Relaxed structures from a DFT study of Al in place of Ti at the 180° domain wall on (100) in tetragonal PbTiO3

They can include metastable forms and reference structures, such as a clean host or a free molecule. Learned potentials proposed many of the starting structures, and made any amorphous part.

The defect with the wall at one place (AlO108Pb36Ti35, charge -1), relaxed in r2SCAN+rVV10:
180
Lattice="8.2658 0 0 0 7.8106 0 0.0004 0.0001 35.1343" pbc="T T T"
O 2.015 1.866 0.008
O 6.148 1.865 0.008
O 2.015 5.769 0.008
O 6.147 5.77 0.008
O 0.066 1.916 1.934
O 4.199 1.917 1.934
Ti 1.878 2.004 1.943
Ti 6.01 2.005 1.944
O 0.066 5.823 1.934
O 4.199 5.822 1.935
Ti 1.877 5.91 1.944
Ti 6.011 5.91 1.943
O 2.134 3.877 1.981
O 6.267 3.877 1.981
O 2.135 7.782 1.98
O 6.267 7.782 1.98
Pb 3.759 0.026 3.901
Pb 7.892 0.029 3.901
O 2.182 1.924 3.917
O 6.316 1.925 3.918
Pb 3.759 3.934 3.902
Pb 7.892 3.931 3.901
O 2.182 5.83 3.918
O 6.315 5.83 3.917
O 0.095 1.936 5.864
Ti 1.865 1.949 5.861
O 4.226 1.937 5.864
Ti 5.996 1.949 5.864
O 2.188 3.891 5.872
O 6.321 3.891 5.871
O 0.093 5.842 5.865
O 4.227 5.842 5.864
Ti 1.863 5.854 5.865
Ti 5.997 5.854 5.86
O 2.188 7.796 5.872
O 6.321 7.796 5.871
O 2.19 1.939 7.822
O 6.323 1.939 7.822
Pb 3.763 3.903 7.822
Pb 7.898 3.898 7.822
O 2.191 5.844 7.823
O 6.321 5.844 7.822
Pb 3.763 7.801 7.822
Pb 7.898 7.806 7.822
O 0.099 1.942 9.774
Ti 1.868 1.944 9.773
O 4.229 1.942 9.777
Ti 5.998 1.944 9.781
O 2.19 3.894 9.775
O 6.323 3.895 9.774
O 0.095 5.847 9.774
Ti 1.863 5.849 9.789
O 4.231 5.847 9.776
Ti 6 5.849 9.773
O 2.19 7.8 9.775
O 6.322 7.799 9.773
Pb 7.897 0.001 11.742
O 2.189 1.943 11.729
O 6.328 1.942 11.726
Pb 3.765 3.899 11.741
Pb 7.897 3.891 11.742
O 2.184 5.848 11.735
O 6.318 5.848 11.727
Pb 3.765 7.803 11.742
O 0.098 1.941 13.671
Ti 1.864 1.947 13.681
O 4.23 1.945 13.673
Ti 5.997 1.95 13.705
O 2.183 3.899 13.684
O 6.319 3.9 13.673
O 0.094 5.848 13.699
O 4.218 5.85 13.686
Ti 1.866 5.853 13.72
Ti 5.99 5.852 13.672
O 2.182 7.801 13.685
O 6.323 7.798 13.674
O 2.178 1.944 15.632
O 6.318 1.938 15.634
O 6.315 5.848 15.623
Pb 3.743 3.933 15.662
Pb 7.941 3.964 15.666
O 2.161 5.848 15.667
Pb 3.74 7.782 15.664
Pb 7.93 7.776 15.654
O 0.092 1.944 17.585
O 4.214 1.942 17.578
Ti 1.869 1.952 17.568
Ti 5.994 1.963 17.569
O 2.165 3.925 17.582
O 6.303 3.891 17.576
O 0.053 5.823 17.613
Al 1.871 5.86 17.569
O 4.237 5.85 17.577
Ti 6.03 5.866 17.564
O 2.164 7.774 17.58
O 6.314 7.806 17.576
Pb 3.754 0.007 19.45
Pb 8.002 4.043 19.391
Pb 7.956 7.793 19.422
O 2.19 1.933 19.521
O 6.311 1.922 19.516
Pb 3.758 3.962 19.451
O 2.174 5.84 19.486
O 6.31 5.838 19.53
Ti 6.055 2.027 21.416
Ti 1.917 5.919 21.427
O 0.097 1.931 21.529
O 4.241 1.931 21.516
Ti 1.903 2.008 21.461
O 2.175 3.888 21.462
O 6.297 3.891 21.498
O 0.101 5.829 21.481
O 4.219 5.839 21.509
Ti 6.034 5.918 21.46
O 2.169 7.793 21.462
O 6.314 7.785 21.488
Pb 8.173 0.177 23.338
Pb 4.075 4.074 23.347
Pb 8.207 4.088 23.341
Pb 4.111 0.207 23.352
O 2.099 1.886 23.416
O 6.22 1.86 23.427
O 2.07 5.774 23.412
O 6.23 5.792 23.422
Ti 2.21 1.997 25.341
Ti 6.351 2 25.339
O 4.023 5.823 25.347
Ti 2.213 5.907 25.325
Ti 6.346 5.9 25.349
O 4.024 1.915 25.357
O 8.162 1.921 25.356
O 1.962 3.876 25.403
O 6.089 3.879 25.397
O 8.155 5.819 25.367
O 1.959 7.783 25.402
O 6.094 7.782 25.409
Pb 0.326 0.024 27.275
Pb 4.454 0.031 27.277
O 1.907 1.923 27.335
O 6.035 1.927 27.336
Pb 0.327 3.937 27.275
Pb 4.452 3.932 27.278
O 1.906 5.83 27.334
O 6.032 5.825 27.335
O 3.985 1.932 29.289
O 8.119 1.933 29.29
Ti 2.213 1.955 29.26
Ti 6.348 1.956 29.259
O 1.892 3.889 29.295
O 6.022 3.889 29.297
O 3.986 5.838 29.29
O 8.117 5.838 29.287
Ti 2.214 5.861 29.256
Ti 6.345 5.861 29.262
O 1.89 7.795 29.295
O 6.024 7.794 29.293
Pb 0.307 0.031 31.198
Pb 4.44 0.033 31.198
O 1.883 1.925 31.239
O 6.016 1.924 31.239
Pb 0.308 3.938 31.198
Pb 4.44 3.936 31.199
O 1.883 5.831 31.239
O 6.017 5.831 31.239
O 3.987 1.921 33.227
O 8.121 1.922 33.228
Ti 2.176 2.009 33.181
Ti 6.31 2.009 33.181
O 1.913 3.88 33.186
O 6.045 3.88 33.185
O 3.988 5.827 33.227
O 8.12 5.826 33.228
Ti 2.176 5.915 33.18
Ti 6.309 5.915 33.182
O 1.913 7.785 33.187
O 6.046 7.785 33.187
Pb 4.118 0.2 35.113
Pb 8.25 0.2 35.114
Pb 4.117 4.106 35.114
Pb 8.253 4.105 35.112
